Relaxed structures from a DFT study of these cases:
- a 2-atom Pd cluster on bare AlN(10-10)
- a single Pd adatom on bare AlN(10-10)
- a 3-atom Pd cluster on bare AlN(10-10)
- a 4-atom Pd cluster on bare AlN(10-10)
- a 5-atom Pd cluster on bare AlN(10-10)
- a 6-atom Pd cluster on bare AlN(10-10)

They can include metastable forms and reference structures, such as a clean host or a free molecule. Learned potentials proposed many of the starting structures, and made any amorphous part.

A slab (Al48N48Pd4, net moment 2 μB), relaxed in r2SCAN+rVV10 with the first 48 atoms held:
100
Lattice="10.556 0 0 -4.6852 8.7729 0 0 0 27.4" pbc="T T F"
N 8.3 0.931 2
N 0.482 2.393 2
N 3.22 3.856 2
N 5.958 5.318 2
N -1.861 6.78 2
N 0.877 8.242 2
Al 1.306 0.851 2.201
Al 4.044 2.313 2.201
Al 6.782 3.775 2.201
Al -1.037 5.237 2.201
Al 1.701 6.699 2.201
Al 4.439 8.161 2.201
Al 6.656 0.716 2.763
N 3.024 0.928 2.84
Al -1.162 2.178 2.763
N 5.762 2.39 2.84
Al 1.576 3.64 2.763
N -2.057 3.853 2.84
Al 4.313 5.102 2.763
N 0.681 5.315 2.84
Al -3.505 6.564 2.763
N 3.419 6.777 2.84
Al -0.767 8.026 2.763
N -4.399 8.239 2.84
N 6.92 0.221 4.64
N -0.898 1.683 4.64
N 1.84 3.146 4.64
N 4.577 4.608 4.64
N -3.241 6.07 4.64
N -0.503 7.532 4.64
Al -0.01 0.019 4.68
Al 2.728 1.482 4.68
Al 5.466 2.944 4.68
Al -2.352 4.406 4.68
Al 0.386 5.868 4.68
Al 3.124 7.33 4.68
Al 5.277 0.003 5.512
N 1.644 0.218 5.535
Al 8.015 1.465 5.512
N 4.381 1.681 5.535
Al 0.197 2.927 5.512
N 7.119 3.143 5.535
Al 2.935 4.389 5.512
N -0.699 4.605 5.535
Al 5.672 5.852 5.512
N 2.039 6.067 5.535
Al -2.146 7.314 5.512
N 4.776 7.529 5.535
Al 1.363 0.743 7.338
N 8.288 0.948 7.307
N 0.473 2.412 7.304
Al 6.839 3.658 7.341
N 3.198 3.869 7.338
Al -0.971 5.128 7.338
N 5.945 5.335 7.321
Al 1.765 6.587 7.347
N -1.862 6.801 7.315
Al 4.5 8.053 7.34
N 0.869 8.266 7.333
Al 4.102 2.194 7.357
Al 6.655 0.759 8.203
N 2.993 0.95 8.24
Al -1.182 2.218 8.165
N 5.748 2.419 8.233
Al 1.537 3.65 8.212
N -2.07 3.886 8.201
Al 4.298 5.122 8.181
N 0.67 5.335 8.225
Al -3.507 6.595 8.171
N 3.42 6.8 8.233
Al -0.793 8.061 8.195
N -4.402 8.248 8.213
N -0.868 1.659 9.901
Al 0.023 0.006 10.029
N 6.948 0.21 10.032
Al 8.188 4.357 10.035
N 4.588 4.575 10.037
N 7.317 6.051 9.979
N -0.491 7.522 10.009
Al 2.752 1.446 10.104
Al 5.502 2.89 10.117
N 1.813 3.107 10.054
Al 0.435 5.871 10.061
Al 3.116 7.303 10.079
Al 5.23 0.115 10.662
Al 2.86 4.476 10.666
Al 5.644 5.922 10.666
N -0.693 4.607 10.815
N 1.675 0.131 10.926
Al 8.062 1.525 10.85
N 4.389 1.655 10.881
Al 0.111 2.905 10.913
N 7.158 3.109 10.863
N 2.063 6.04 10.869
Al -2.127 7.257 10.897
N 4.803 7.499 10.892
Pd -1.263 5.512 12.534
Pd 0.826 1.179 12.569
Pd 4.408 8.757 12.55
Pd 9.072 2.688 12.844

A slab (Al48N48Pd4), relaxed in r2SCAN+rVV10 with the first 48 atoms held:
100
Lattice="10.556 0 0 -4.6852 8.7729 0 0 0 27.4" pbc="T T F"
N 8.3 0.931 2
N 0.482 2.393 2
N 3.22 3.856 2
N 5.958 5.318 2
N -1.861 6.78 2
N 0.877 8.242 2
Al 1.306 0.851 2.201
Al 4.044 2.313 2.201
Al 6.782 3.775 2.201
Al -1.037 5.237 2.201
Al 1.701 6.699 2.201
Al 4.439 8.161 2.201
Al 6.656 0.716 2.763
N 3.024 0.928 2.84
Al -1.162 2.178 2.763
N 5.762 2.39 2.84
Al 1.576 3.64 2.763
N -2.057 3.853 2.84
Al 4.313 5.102 2.763
N 0.681 5.315 2.84
Al -3.505 6.564 2.763
N 3.419 6.777 2.84
Al -0.767 8.026 2.763
N -4.399 8.239 2.84
N 6.92 0.221 4.64
N -0.898 1.683 4.64
N 1.84 3.146 4.64
N 4.577 4.608 4.64
N -3.241 6.07 4.64
N -0.503 7.532 4.64
Al -0.01 0.019 4.68
Al 2.728 1.482 4.68
Al 5.466 2.944 4.68
Al -2.352 4.406 4.68
Al 0.386 5.868 4.68
Al 3.124 7.33 4.68
Al 5.277 0.003 5.512
N 1.644 0.218 5.535
Al 8.015 1.465 5.512
N 4.381 1.681 5.535
Al 0.197 2.927 5.512
N 7.119 3.143 5.535
Al 2.935 4.389 5.512
N -0.699 4.605 5.535
Al 5.672 5.852 5.512
N 2.039 6.067 5.535
Al -2.146 7.314 5.512
N 4.776 7.529 5.535
N 8.298 0.954 7.324
Al 4.102 2.202 7.343
N 0.481 2.419 7.333
Al 6.841 3.665 7.343
N 3.206 3.872 7.303
N 5.952 5.338 7.302
Al 1.753 6.581 7.336
N -1.882 6.795 7.334
Al 4.508 8.052 7.336
N 0.859 8.257 7.324
Al 1.368 0.733 7.357
Al -0.973 5.121 7.356
Al 6.643 0.74 8.161
N 3.02 0.95 8.237
Al -1.168 2.208 8.187
N 5.759 2.395 8.217
Al 1.578 3.686 8.207
N 8.484 3.868 8.236
Al 4.291 5.145 8.157
N 0.672 5.348 8.241
Al 7.011 6.588 8.207
N 3.397 6.817 8.179
Al -0.789 8.048 8.187
N 6.134 8.265 8.241
N 4.591 4.582 9.88
N 6.928 0.205 10.012
N -0.884 1.654 10.043
Al 5.463 2.95 10.04
N 1.859 3.138 10.027
N 7.31 6.05 10.027
Al 3.149 7.281 10.01
N -0.487 7.505 10.044
Al 2.708 1.454 10.093
Al -2.318 4.408 10.091
Al 0.435 5.825 10.128
Al 5.87 8.726 10.13
Al 5.223 0.104 10.668
Al 7.963 1.565 10.667
Al 0.155 3.043 10.676
Al -2.219 7.413 10.677
N 1.65 0.193 10.88
N 4.386 1.664 10.892
N 7.133 3.128 10.887
Al 2.991 4.424 10.861
N -0.682 4.585 10.879
Al 5.612 5.823 10.866
N 2.103 6.05 10.864
N 4.754 7.465 10.867
Pd 3.756 6.124 12.542
Pd 4.009 2.999 12.587
Pd 6.25 4.184 12.582
Pd 4.549 4.716 14.456

A slab (Al48N48Pd4, net moment 2 μB), relaxed in r2SCAN+rVV10 with the first 48 atoms held:
100
Lattice="10.556 0 0 -4.6852 8.7729 0 0 0 27.4" pbc="T T F"
N 8.3 0.931 2
N 0.482 2.393 2
N 3.22 3.856 2
N 5.958 5.318 2
N -1.861 6.78 2
N 0.877 8.242 2
Al 1.306 0.851 2.201
Al 4.044 2.313 2.201
Al 6.782 3.775 2.201
Al -1.037 5.237 2.201
Al 1.701 6.699 2.201
Al 4.439 8.161 2.201
Al 6.656 0.716 2.763
N 3.024 0.928 2.84
Al -1.162 2.178 2.763
N 5.762 2.39 2.84
Al 1.576 3.64 2.763
N -2.057 3.853 2.84
Al 4.313 5.102 2.763
N 0.681 5.315 2.84
Al -3.505 6.564 2.763
N 3.419 6.777 2.84
Al -0.767 8.026 2.763
N -4.399 8.239 2.84
N 6.92 0.221 4.64
N -0.898 1.683 4.64
N 1.84 3.146 4.64
N 4.577 4.608 4.64
N -3.241 6.07 4.64
N -0.503 7.532 4.64
Al -0.01 0.019 4.68
Al 2.728 1.482 4.68
Al 5.466 2.944 4.68
Al -2.352 4.406 4.68
Al 0.386 5.868 4.68
Al 3.124 7.33 4.68
Al 5.277 0.003 5.512
N 1.644 0.218 5.535
Al 8.015 1.465 5.512
N 4.381 1.681 5.535
Al 0.197 2.927 5.512
N 7.119 3.143 5.535
Al 2.935 4.389 5.512
N -0.699 4.605 5.535
Al 5.672 5.852 5.512
N 2.039 6.067 5.535
Al -2.146 7.314 5.512
N 4.776 7.529 5.535
Al 1.367 0.742 7.34
N 8.293 0.958 7.334
Al 4.1 2.205 7.338
N 0.469 2.41 7.308
N 3.211 3.875 7.304
Al -0.981 5.12 7.341
N 5.935 5.332 7.337
Al 1.767 6.59 7.337
N -1.874 6.797 7.322
Al 4.503 8.05 7.347
N 0.876 8.264 7.315
Al 6.84 3.656 7.355
Al 6.63 0.751 8.195
N 3.021 0.938 8.214
Al -1.162 2.223 8.207
N 5.731 2.414 8.239
Al 1.555 3.68 8.167
N -2.072 3.881 8.232
Al 4.274 5.113 8.212
N 0.667 5.349 8.198
Al 7.034 6.586 8.181
N 3.409 6.797 8.224
Al -0.768 8.056 8.172
N -4.399 8.264 8.235
N 1.868 3.121 9.904
N 6.933 0.213 10.008
Al 2.76 1.469 10.029
N -0.868 1.677 10.038
Al 0.368 5.816 10.035
N 7.323 6.038 10.035
N -0.501 7.513 9.981
Al 5.49 2.907 10.101
Al -2.318 4.352 10.114
N 4.55 4.569 10.053
Al 3.174 7.333 10.06
Al 5.852 8.769 10.081
Al 7.968 1.58 10.665
Al 5.596 5.939 10.667
Al -2.177 7.384 10.664
N 2.046 6.066 10.808
N 1.67 0.189 10.891
N 4.416 1.59 10.92
Al 0.243 2.997 10.862
N 7.124 3.119 10.884
Al 2.853 4.366 10.914
N -0.667 4.575 10.86
N 4.801 7.505 10.871
Al 0.613 8.719 10.896
Pd 1.5 6.966 12.535
Pd 1.3 1.438 12.56
Pd 3.587 2.627 12.575
Pd 1.311 4.135 12.864

A slab (Al48N48Pd4), relaxed in r2SCAN+rVV10 with the first 48 atoms held:
100
Lattice="10.556 0 0 -4.6852 8.7729 0 0 0 27.4" pbc="T T F"
N 8.3 0.931 2
N 0.482 2.393 2
N 3.22 3.856 2
N 5.958 5.318 2
N -1.861 6.78 2
N 0.877 8.242 2
Al 1.306 0.851 2.201
Al 4.044 2.313 2.201
Al 6.782 3.775 2.201
Al -1.037 5.237 2.201
Al 1.701 6.699 2.201
Al 4.439 8.161 2.201
Al 6.656 0.716 2.763
N 3.024 0.928 2.84
Al -1.162 2.178 2.763
N 5.762 2.39 2.84
Al 1.576 3.64 2.763
N -2.057 3.853 2.84
Al 4.313 5.102 2.763
N 0.681 5.315 2.84
Al -3.505 6.564 2.763
N 3.419 6.777 2.84
Al -0.767 8.026 2.763
N -4.399 8.239 2.84
N 6.92 0.221 4.64
N -0.898 1.683 4.64
N 1.84 3.146 4.64
N 4.577 4.608 4.64
N -3.241 6.07 4.64
N -0.503 7.532 4.64
Al -0.01 0.019 4.68
Al 2.728 1.482 4.68
Al 5.466 2.944 4.68
Al -2.352 4.406 4.68
Al 0.386 5.868 4.68
Al 3.124 7.33 4.68
Al 5.277 0.003 5.512
N 1.644 0.218 5.535
Al 8.015 1.465 5.512
N 4.381 1.681 5.535
Al 0.197 2.927 5.512
N 7.119 3.143 5.535
Al 2.935 4.389 5.512
N -0.699 4.605 5.535
Al 5.672 5.852 5.512
N 2.039 6.067 5.535
Al -2.146 7.314 5.512
N 4.776 7.529 5.535
Al 1.371 0.737 7.35
N 8.281 0.945 7.329
Al 4.107 2.204 7.342
N 0.481 2.417 7.33
Al 6.839 3.664 7.34
N 3.218 3.878 7.314
Al -0.976 5.127 7.34
N 5.948 5.338 7.309
Al 1.757 6.586 7.342
N -1.872 6.799 7.309
Al 4.497 8.044 7.35
N 0.859 8.256 7.314
Al 6.626 0.721 8.197
N 3.016 0.971 8.232
Al -1.167 2.188 8.175
N 5.758 2.402 8.231
Al 1.588 3.668 8.198
N -2.059 3.857 8.223
Al 4.295 5.15 8.186
N 0.673 5.325 8.232
Al -3.531 6.614 8.182
N 3.387 6.807 8.232
Al -0.797 8.068 8.186
N -4.42 8.279 8.22
N 6.923 0.188 10.032
N -0.879 1.648 10.039
Al 5.458 2.928 10.048
N 1.865 3.124 10.033
Al -2.356 4.413 10.029
N 4.583 4.598 9.956
Al 0.403 5.866 10.048
N -3.233 6.056 9.95
N -0.498 7.523 9.956
Al 2.733 1.407 10.104
Al 3.183 7.285 10.103
Al -4.648 8.703 10.117
Al 7.967 1.531 10.668
Al 0.168 3.003 10.668
Al 5.666 5.88 10.827
Al -2.166 7.335 10.827
N 1.677 0.157 10.88
N 4.416 1.636 10.918
N 7.138 3.12 10.872
Al 2.979 4.386 10.892
N -0.691 4.577 10.873
N 2.057 6.014 10.918
N 4.808 7.466 10.88
Al 0.571 8.737 10.892
Pd 4.179 2.962 12.532
Pd 6.632 4.343 12.54
Pd -1.422 5.676 12.54
Pd 1.093 6.949 12.533

A slab (Al48N48Pd4, net moment 2 μB), relaxed in r2SCAN+rVV10 with the first 48 atoms held:
100
Lattice="10.556 0 0 -4.6852 8.7729 0 0 0 27.4" pbc="T T F"
N 8.3 0.931 2
N 0.482 2.393 2
N 3.22 3.856 2
N 5.958 5.318 2
N -1.861 6.78 2
N 0.877 8.242 2
Al 1.306 0.851 2.201
Al 4.044 2.313 2.201
Al 6.782 3.775 2.201
Al -1.037 5.237 2.201
Al 1.701 6.699 2.201
Al 4.439 8.161 2.201
Al 6.656 0.716 2.763
N 3.024 0.928 2.84
Al -1.162 2.178 2.763
N 5.762 2.39 2.84
Al 1.576 3.64 2.763
N -2.057 3.853 2.84
Al 4.313 5.102 2.763
N 0.681 5.315 2.84
Al -3.505 6.564 2.763
N 3.419 6.777 2.84
Al -0.767 8.026 2.763
N -4.399 8.239 2.84
N 6.92 0.221 4.64
N -0.898 1.683 4.64
N 1.84 3.146 4.64
N 4.577 4.608 4.64
N -3.241 6.07 4.64
N -0.503 7.532 4.64
Al -0.01 0.019 4.68
Al 2.728 1.482 4.68
Al 5.466 2.944 4.68
Al -2.352 4.406 4.68
Al 0.386 5.868 4.68
Al 3.124 7.33 4.68
Al 5.277 0.003 5.512
N 1.644 0.218 5.535
Al 8.015 1.465 5.512
N 4.381 1.681 5.535
Al 0.197 2.927 5.512
N 7.119 3.143 5.535
Al 2.935 4.389 5.512
N -0.699 4.605 5.535
Al 5.672 5.852 5.512
N 2.039 6.067 5.535
Al -2.146 7.314 5.512
N 4.776 7.529 5.535
Al 1.366 0.74 7.342
N 8.287 0.949 7.304
N 0.478 2.413 7.301
Al 6.836 3.657 7.337
N 3.198 3.872 7.336
Al -0.967 5.127 7.337
N 5.939 5.331 7.323
N -1.865 6.802 7.324
Al 4.497 8.051 7.343
N 0.876 8.265 7.33
Al 4.106 2.199 7.354
Al 1.764 6.58 7.359
Al 6.655 0.76 8.199
N 3.01 0.944 8.231
Al -1.181 2.225 8.156
N 5.751 2.424 8.24
Al 1.533 3.662 8.211
N -2.077 3.893 8.185
Al 4.291 5.124 8.188
N 0.659 5.34 8.241
Al 7.036 6.586 8.162
N 3.417 6.8 8.241
Al -0.772 8.056 8.183
N 6.153 8.242 8.217
N -0.877 1.661 9.88
Al -0.009 0.026 10.038
N 6.933 0.205 10.018
N 1.828 3.125 10.032
Al -2.324 4.357 10.024
N 4.593 4.588 10.048
N 7.316 6.051 10.014
N -0.484 7.499 10.037
Al 2.762 1.486 10.082
Al 5.511 2.905 10.125
Al 0.396 5.797 10.131
Al 3.105 7.301 10.1
Al 5.231 0.118 10.671
Al 2.86 4.486 10.68
Al 5.61 5.968 10.675
Al -2.189 7.398 10.662
Al 8.062 1.493 10.816
N 1.669 0.191 10.867
N 4.396 1.662 10.875
Al 0.122 2.906 10.896
N 7.178 3.119 10.858
N -0.723 4.546 10.881
N 2.046 6.041 10.884
N 4.777 7.535 10.917
Pd 9.14 0.177 12.623
Pd 0.879 1.253 12.558
Pd 8.727 3.048 12.574
Pd -0.668 1.9 14.473

A slab (Al48N48Pd4, net moment 2 μB), relaxed in r2SCAN+rVV10 with the first 48 atoms held:
100
Lattice="10.556 0 0 -4.6852 8.7729 0 0 0 27.4" pbc="T T F"
N 8.3 0.931 2
N 0.482 2.393 2
N 3.22 3.856 2
N 5.958 5.318 2
N -1.861 6.78 2
N 0.877 8.242 2
Al 1.306 0.851 2.201
Al 4.044 2.313 2.201
Al 6.782 3.775 2.201
Al -1.037 5.237 2.201
Al 1.701 6.699 2.201
Al 4.439 8.161 2.201
Al 6.656 0.716 2.763
N 3.024 0.928 2.84
Al -1.162 2.178 2.763
N 5.762 2.39 2.84
Al 1.576 3.64 2.763
N -2.057 3.853 2.84
Al 4.313 5.102 2.763
N 0.681 5.315 2.84
Al -3.505 6.564 2.763
N 3.419 6.777 2.84
Al -0.767 8.026 2.763
N -4.399 8.239 2.84
N 6.92 0.221 4.64
N -0.898 1.683 4.64
N 1.84 3.146 4.64
N 4.577 4.608 4.64
N -3.241 6.07 4.64
N -0.503 7.532 4.64
Al -0.01 0.019 4.68
Al 2.728 1.482 4.68
Al 5.466 2.944 4.68
Al -2.352 4.406 4.68
Al 0.386 5.868 4.68
Al 3.124 7.33 4.68
Al 5.277 0.003 5.512
N 1.644 0.218 5.535
Al 8.015 1.465 5.512
N 4.381 1.681 5.535
Al 0.197 2.927 5.512
N 7.119 3.143 5.535
Al 2.935 4.389 5.512
N -0.699 4.605 5.535
Al 5.672 5.852 5.512
N 2.039 6.067 5.535
Al -2.146 7.314 5.512
N 4.776 7.529 5.535
N 8.298 0.954 7.324
Al 4.101 2.202 7.343
N 0.481 2.418 7.333
Al 6.841 3.665 7.343
N 3.205 3.871 7.303
N 5.952 5.338 7.302
Al 1.754 6.581 7.336
N -1.881 6.795 7.333
Al 4.508 8.052 7.336
N 0.859 8.257 7.324
Al 1.367 0.732 7.358
Al -0.973 5.121 7.357
Al 6.642 0.741 8.16
N 3.019 0.95 8.237
Al -1.168 2.209 8.186
N 5.759 2.395 8.217
Al 1.578 3.686 8.206
N 8.484 3.869 8.236
Al 4.29 5.146 8.156
N 0.673 5.349 8.242
Al 7.011 6.588 8.207
N 3.398 6.816 8.181
Al -0.79 8.049 8.186
N 6.133 8.264 8.243
N 4.592 4.582 9.879
N 6.928 0.206 10.01
N -0.884 1.653 10.041
Al 5.463 2.949 10.039
N 1.858 3.137 10.026
N 7.311 6.05 10.027
Al 3.149 7.283 10.012
N -0.486 7.505 10.042
Al 2.708 1.454 10.093
Al -2.317 4.408 10.091
Al 0.435 5.825 10.129
Al 5.87 8.726 10.13
Al 5.223 0.102 10.668
Al 7.964 1.563 10.666
Al 0.154 3.042 10.675
Al -2.218 7.413 10.676
N 1.65 0.193 10.881
N 4.385 1.664 10.892
N 7.133 3.128 10.887
Al 2.99 4.426 10.859
N -0.682 4.585 10.88
Al 5.61 5.825 10.865
N 2.104 6.051 10.867
N 4.753 7.465 10.87
Pd 3.766 6.104 12.547
Pd 4.013 2.995 12.584
Pd 6.253 4.178 12.579
Pd 4.559 4.701 14.465

A slab (Al48N48Pd4, net moment 2 μB), relaxed in PBEsol with the first 48 atoms held:
100
Lattice="10.556 0 0 -4.6852 8.7729 0 0 0 27.4" pbc="T T F"
N 8.3 0.931 2
N 0.482 2.393 2
N 3.22 3.856 2
N 5.958 5.318 2
N -1.861 6.78 2
N 0.877 8.242 2
Al 1.306 0.851 2.201
Al 4.044 2.313 2.201
Al 6.782 3.775 2.201
Al -1.037 5.237 2.201
Al 1.701 6.699 2.201
Al 4.439 8.161 2.201
Al 6.656 0.716 2.763
N 3.024 0.928 2.84
Al -1.162 2.178 2.763
N 5.762 2.39 2.84
Al 1.576 3.64 2.763
N -2.057 3.853 2.84
Al 4.313 5.102 2.763
N 0.681 5.315 2.84
Al -3.505 6.564 2.763
N 3.419 6.777 2.84
Al -0.767 8.026 2.763
N -4.399 8.239 2.84
N 6.92 0.221 4.64
N -0.898 1.683 4.64
N 1.84 3.146 4.64
N 4.577 4.608 4.64
N -3.241 6.07 4.64
N -0.503 7.532 4.64
Al -0.01 0.019 4.68
Al 2.728 1.482 4.68
Al 5.466 2.944 4.68
Al -2.352 4.406 4.68
Al 0.386 5.868 4.68
Al 3.124 7.33 4.68
Al 5.277 0.003 5.512
N 1.644 0.218 5.535
Al 8.015 1.465 5.512
N 4.381 1.681 5.535
Al 0.197 2.927 5.512
N 7.119 3.143 5.535
Al 2.935 4.389 5.512
N -0.699 4.605 5.535
Al 5.672 5.852 5.512
N 2.039 6.067 5.535
Al -2.146 7.314 5.512
N 4.776 7.529 5.535
Al 1.369 0.741 7.348
N 8.293 0.959 7.339
Al 4.1 2.202 7.346
N 0.468 2.41 7.31
N 3.21 3.875 7.306
Al -0.981 5.119 7.346
N 5.934 5.332 7.34
Al 1.768 6.59 7.343
N -1.875 6.798 7.326
N 0.876 8.265 7.319
Al 6.839 3.654 7.362
Al 4.505 8.05 7.354
Al 6.631 0.75 8.208
N 3.021 0.939 8.233
Al -1.161 2.221 8.219
Al 1.555 3.679 8.173
N -2.073 3.882 8.244
Al 4.275 5.11 8.224
N 0.666 5.35 8.209
Al 7.034 6.584 8.194
N 3.409 6.798 8.237
Al -0.767 8.055 8.184
N 5.729 2.414 8.255
N -4.398 8.266 8.251
N 1.869 3.12 9.91
N 6.933 0.213 10.024
N 7.323 6.034 10.046
N -0.498 7.511 9.994
Al 2.763 1.466 10.057
N -0.865 1.68 10.052
Al 5.49 2.902 10.124
Al -2.318 4.347 10.128
N 4.548 4.564 10.065
Al 0.369 5.81 10.053
Al 3.181 7.334 10.076
Al 5.855 8.768 10.102
Al 7.969 1.582 10.683
Al 5.594 5.938 10.681
Al -2.174 7.377 10.685
N 2.051 6.065 10.826
N 1.669 0.184 10.929
Al 0.248 2.997 10.884
N 7.122 3.124 10.917
Al 2.854 4.358 10.934
N -0.672 4.577 10.892
N 4.801 7.509 10.905
Al 0.619 8.704 10.926
N 4.423 1.581 10.963
Pd 1.503 6.923 12.54
Pd 1.309 1.45 12.556
Pd 3.579 2.627 12.572
Pd 1.326 4.122 12.886

A slab (Al48N48Pd4, net moment 2 μB), relaxed in rev-vdW-DF2 with the first 48 atoms held:
100
Lattice="10.556 0 0 -4.6852 8.7729 0 0 0 27.4" pbc="T T F"
N 8.3 0.931 2
N 0.482 2.393 2
N 3.22 3.856 2
N 5.958 5.318 2
N -1.861 6.78 2
N 0.877 8.242 2
Al 1.306 0.851 2.201
Al 4.044 2.313 2.201
Al 6.782 3.775 2.201
Al -1.037 5.237 2.201
Al 1.701 6.699 2.201
Al 4.439 8.161 2.201
Al 6.656 0.716 2.763
N 3.024 0.928 2.84
Al -1.162 2.178 2.763
N 5.762 2.39 2.84
Al 1.576 3.64 2.763
N -2.057 3.853 2.84
Al 4.313 5.102 2.763
N 0.681 5.315 2.84
Al -3.505 6.564 2.763
N 3.419 6.777 2.84
Al -0.767 8.026 2.763
N -4.399 8.239 2.84
N 6.92 0.221 4.64
N -0.898 1.683 4.64
N 1.84 3.146 4.64
N 4.577 4.608 4.64
N -3.241 6.07 4.64
N -0.503 7.532 4.64
Al -0.01 0.019 4.68
Al 2.728 1.482 4.68
Al 5.466 2.944 4.68
Al -2.352 4.406 4.68
Al 0.386 5.868 4.68
Al 3.124 7.33 4.68
Al 5.277 0.003 5.512
N 1.644 0.218 5.535
Al 8.015 1.465 5.512
N 4.381 1.681 5.535
Al 0.197 2.927 5.512
N 7.119 3.143 5.535
Al 2.935 4.389 5.512
N -0.699 4.605 5.535
Al 5.672 5.852 5.512
N 2.039 6.067 5.535
Al -2.146 7.314 5.512
N 4.776 7.529 5.535
N 8.293 0.959 7.345
N 0.468 2.412 7.319
N 3.209 3.876 7.315
N 5.934 5.333 7.347
Al 1.768 6.589 7.349
N -1.875 6.799 7.332
N 0.875 8.266 7.325
Al 1.368 0.741 7.352
Al 4.101 2.203 7.351
Al 6.84 3.655 7.367
Al -0.981 5.118 7.353
Al 4.504 8.049 7.36
Al 6.632 0.749 8.219
N 3.019 0.94 8.241
Al -1.161 2.22 8.232
Al 1.556 3.677 8.192
Al 4.276 5.11 8.236
N 0.668 5.349 8.222
Al 7.034 6.585 8.206
N 3.408 6.798 8.249
Al -0.768 8.055 8.196
N 5.73 2.415 8.265
N -2.073 3.882 8.256
N -4.399 8.266 8.261
N 1.866 3.124 9.941
N 6.933 0.211 10.041
N -0.495 7.512 10.012
Al 2.76 1.467 10.067
N -0.866 1.68 10.072
Al 5.489 2.905 10.137
Al -2.32 4.348 10.147
N 4.547 4.566 10.086
Al 0.371 5.812 10.067
N 7.322 6.035 10.064
Al 3.178 7.331 10.092
Al 5.855 8.767 10.117
Al 7.971 1.575 10.72
Al 5.598 5.933 10.72
Al -2.168 7.37 10.721
N 1.672 0.184 10.939
Al 0.245 2.997 10.92
N 7.121 3.121 10.935
N -0.671 4.579 10.906
N 2.049 6.067 10.857
N 4.801 7.508 10.921
Al 0.618 8.709 10.95
N 4.418 1.586 10.968
Al 2.856 4.359 10.971
Pd 1.297 1.427 12.615
Pd 3.604 2.624 12.632
Pd 1.504 6.955 12.596
Pd 1.33 4.115 12.962

A slab (Al48N48Pd4, net moment 2 μB), relaxed in PBEsol with the first 48 atoms held:
100
Lattice="10.556 0 0 -4.6852 8.7729 0 0 0 27.4" pbc="T T F"
N 8.3 0.931 2
N 0.482 2.393 2
N 3.22 3.856 2
N 5.958 5.318 2
N -1.861 6.78 2
N 0.877 8.242 2
Al 1.306 0.851 2.201
Al 4.044 2.313 2.201
Al 6.782 3.775 2.201
Al -1.037 5.237 2.201
Al 1.701 6.699 2.201
Al 4.439 8.161 2.201
Al 6.656 0.716 2.763
N 3.024 0.928 2.84
Al -1.162 2.178 2.763
N 5.762 2.39 2.84
Al 1.576 3.64 2.763
N -2.057 3.853 2.84
Al 4.313 5.102 2.763
N 0.681 5.315 2.84
Al -3.505 6.564 2.763
N 3.419 6.777 2.84
Al -0.767 8.026 2.763
N -4.399 8.239 2.84
N 6.92 0.221 4.64
N -0.898 1.683 4.64
N 1.84 3.146 4.64
N 4.577 4.608 4.64
N -3.241 6.07 4.64
N -0.503 7.532 4.64
Al -0.01 0.019 4.68
Al 2.728 1.482 4.68
Al 5.466 2.944 4.68
Al -2.352 4.406 4.68
Al 0.386 5.868 4.68
Al 3.124 7.33 4.68
Al 5.277 0.003 5.512
N 1.644 0.218 5.535
Al 8.015 1.465 5.512
N 4.381 1.681 5.535
Al 0.197 2.927 5.512
N 7.119 3.143 5.535
Al 2.935 4.389 5.512
N -0.699 4.605 5.535
Al 5.672 5.852 5.512
N 2.039 6.067 5.535
Al -2.146 7.314 5.512
N 4.776 7.529 5.535
Al 1.365 0.738 7.35
N 8.286 0.949 7.306
N 0.479 2.414 7.303
Al 6.835 3.657 7.342
N 3.197 3.872 7.341
Al -0.967 5.128 7.342
N 5.938 5.332 7.327
N -1.865 6.803 7.329
N 0.876 8.266 7.334
Al 4.107 2.197 7.362
Al 1.765 6.578 7.366
Al 4.498 8.05 7.352
Al 6.655 0.76 8.208
N 3.008 0.946 8.247
Al -1.182 2.226 8.159
Al 1.533 3.662 8.222
N -2.078 3.896 8.195
Al 4.291 5.123 8.201
Al 7.037 6.584 8.174
Al -0.772 8.055 8.195
N -4.403 8.242 8.237
N 5.751 2.428 8.256
N 0.656 5.342 8.258
N 3.417 6.801 8.258
N -0.877 1.664 9.882
N 6.933 0.206 10.026
N 1.822 3.126 10.045
Al -2.322 4.353 10.038
N 7.315 6.049 10.027
N -0.481 7.496 10.047
Al -0.009 0.029 10.065
Al 2.763 1.488 10.101
Al 5.514 2.903 10.145
N 4.593 4.587 10.062
Al 3.103 7.299 10.119
Al 0.399 5.793 10.15
Al 5.229 0.122 10.684
Al 2.857 4.487 10.696
Al 5.607 5.971 10.693
Al -2.186 7.394 10.68
Al 8.065 1.486 10.828
N 1.674 0.193 10.902
N 4.394 1.669 10.91
Al 0.119 2.9 10.919
N 7.18 3.123 10.896
N -0.728 4.549 10.919
N 2.043 6.045 10.92
N 4.77 7.54 10.96
Pd 9.159 0.168 12.614
Pd 0.889 1.238 12.556
Pd 8.73 3.041 12.563
Pd -0.67 1.882 14.447
